Relaxed crystal structures

CsAlS2 (I4/mcm), relaxed in r2SCAN:
{"group": "I4/mcm", "cell": {"a": 8.328, "c": 6.451}, "sites": [["Cs", "4a", 0, 0, 0.25], ["Al", "4b", 0, 0.5, 0.25], ["S", "8h", 0.1402, 0.6402, 0]]}
